Relaxed structures: In0.5Ga0.5As/In0.1875Al0.75Ga0.0625As0.6875Sb0.3125 on InP(001)

Each layer is strained to the substrate's lattice, and an alloy is one quasirandom cell.

A superlattice of the two layers (Al17As42Ga14In17Sb6), relaxed in r2SCAN:
96
Lattice="8.3226 0 0 0 8.3226 0 0 0 35.2334" pbc="T T T"
Ga 4.158 8.298 0.621
Ga 4.176 4.184 0.68
Ga 8.294 4.199 0.667
In 8.316 8.294 0.66
As 2.074 4.185 1.99
As 6.235 4.234 2.07
As 6.119 8.242 2.127
As 2.196 8.314 2.083
In 2.123 2.124 3.598
In 6.202 2.101 3.611
In 2.116 6.213 3.626
Ga 6.193 6.212 3.553
As 8.193 6.247 4.989
As 0.005 2.071 5.12
As 4.282 6.143 5.119
As 4.161 2.189 5.244
Ga 4.208 4.205 6.643
In 8.282 4.201 6.626
In 4.201 8.29 6.65
In 8.274 8.278 6.64
As 2.185 4.272 8.051
As 6.141 4.166 8.173
As 2.074 8.212 8.164
As 6.241 0.006 8.287
In 2.113 2.111 9.57
Ga 6.205 2.117 9.598
Ga 2.119 6.209 9.564
Ga 6.212 6.214 9.585
As 0.007 6.141 10.89
As 8.219 2.187 10.996
As 4.163 6.247 10.997
As 4.263 2.066 11.1
Ga 4.186 4.189 12.387
Ga 8.29 4.201 12.398
In 8.288 8.29 12.413
Ga 4.207 8.283 12.451
As 2.092 4.153 13.7
As 2.177 0.013 13.83
As 6.222 4.274 13.796
As 6.158 8.213 13.964
In 6.211 2.147 15.339
In 2.121 6.199 15.326
In 2.128 2.129 15.369
Ga 6.201 6.175 15.365
As 8.241 6.104 16.763
As 8.315 2.211 16.88
As 4.244 6.194 16.892
As 4.188 2.12 17.004
Al 4.256 8.293 18.227
In 8.254 8.286 18.215
Al 8.319 4.191 18.331
Al 4.173 4.187 18.368
As 6.253 4.255 19.717
As 6.152 8.219 19.742
As 2.079 4.175 19.762
Sb 2.171 8.321 19.817
In 6.222 2.071 21.196
Al 6.23 6.241 21.185
Ga 2.096 2.182 21.279
Al 2.089 6.135 21.265
As 4.176 6.233 22.604
As 8.308 6.246 22.582
As 0.065 2.077 22.696
As 4.095 2.084 22.755
Al 4.24 4.211 24.009
Al 8.257 4.191 23.973
Al 0.025 8.29 24.03
Al 4.138 8.265 24.066
As 6.258 4.278 25.378
As 6.261 8.211 25.387
Sb 2.08 4.183 25.508
As 2.06 8.273 25.489
In 6.223 2.099 26.829
Al 2.098 1.96 26.933
Al 6.322 6.225 26.895
Al 1.985 6.333 27.027
As 8.288 6.151 28.416
Sb 0.053 2.167 28.533
Sb 4.184 6.26 28.486
Sb 4.113 2.069 28.613
In 8.238 8.202 30.042
Al 4.132 4.213 30.144
Al 0.023 4.299 30.075
Al 4.265 8.283 30.153
As 6.246 4.293 31.436
As 2.074 4.215 31.56
As 6.179 8.208 31.638
Sb 2.139 8.314 31.693
In 6.235 2.146 32.977
Al 6.21 6.186 33.02
Ga 2.083 2.224 33.085
Al 2.098 6.118 33.126
As 8.291 6.129 34.382
As 4.103 2.124 34.533
As 0.057 2.202 34.483
As 4.179 6.197 34.471
